Relaxed structures: Ca3BAsO3

In Ca3BAsO3, every Ca atom was replaced by Mg or Sr. Each began in the structure of Ca3BAsO3, and the atoms and the lattice relaxed within its symmetry.

Ca3BAsO3 (P63/mmc), relaxed in r2SCAN (VASP):
{"group": "P6_3/mmc", "cell": {"a": 5.083, "c": 12.13}, "sites": [["As", "2a", 0, 0, 0], ["B", "2c", "1/3", "2/3", 0.25], ["Ca", "2b", 0, 0, 0.25], ["Ca", "4f", "1/3", "2/3", 0.6053], ["O", "6h", 0.0219, 0.5109, 0.25]]}

Ca3BAsO3 (P63/mmc), relaxed in PBEsol (VASP):
{"group": "P6_3/mmc", "cell": {"a": 5.061, "c": 11.999}, "sites": [["As", "2a", 0, 0, 0], ["B", "2c", "1/3", "2/3", 0.25], ["Ca", "2b", 0, 0, 0.25], ["Ca", "4f", "1/3", "2/3", 0.6051], ["O", "6h", 0.0198, 0.5099, 0.25]]}

Mg3BAsO3 (P63/mmc), unstable to distortion according to a learned potential, relaxed in PBEsol (VASP):
{"group": "P6_3/mmc", "cell": {"a": 4.839, "c": 10.633}, "sites": [["As", "2a", 0, 0, 0], ["B", "2c", "1/3", "2/3", 0.25], ["Mg", "2b", 0, 0, 0.25], ["Mg", "4f", "1/3", "2/3", 0.6116], ["O", "6h", 0.0092, 0.5046, 0.25]]}

Sr3BAsO3 (P63/mmc), relaxed in r2SCAN (VASP):
{"group": "P6_3/mmc", "cell": {"a": 5.292, "c": 12.997}, "sites": [["As", "2a", 0, 0, 0], ["B", "2c", "1/3", "2/3", 0.25], ["O", "6h", 0.0318, 0.5159, 0.25], ["Sr", "2b", 0, 0, 0.25], ["Sr", "4f", "1/3", "2/3", 0.6035]]}

Sr3BAsO3 (P63/mmc), relaxed in PBEsol (VASP):
{"group": "P6_3/mmc", "cell": {"a": 5.264, "c": 12.855}, "sites": [["As", "2a", 0, 0, 0], ["B", "2c", "1/3", "2/3", 0.25], ["O", "6h", 0.0295, 0.5147, 0.25], ["Sr", "2b", 0, 0, 0.25], ["Sr", "4f", "1/3", "2/3", 0.6031]]}

Sr3BAsO3 (P63/mmc), held on the lattice of Ca3BAsO3, relaxed in r2SCAN (VASP):
{"group": "P6_3/mmc", "cell": {"a": 5.083, "c": 12.13}, "sites": [["As", "2a", 0, 0, 0], ["B", "2c", "1/3", "2/3", 0.25], ["O", "6h", 0.0237, 0.5119, 0.25], ["Sr", "2b", 0, 0, 0.25], ["Sr", "4f", "1/3", "2/3", 0.5951]]}

Sr3BAsO3 (P63/mmc), held on the lattice of Ca3BAsO3, relaxed in PBEsol (VASP):
{"group": "P6_3/mmc", "cell": {"a": 5.061, "c": 11.999}, "sites": [["As", "2a", 0, 0, 0], ["B", "2c", "1/3", "2/3", 0.25], ["O", "6h", 0.0215, 0.5108, 0.25], ["Sr", "2b", 0, 0, 0.25], ["Sr", "4f", "1/3", "2/3", 0.5944]]}
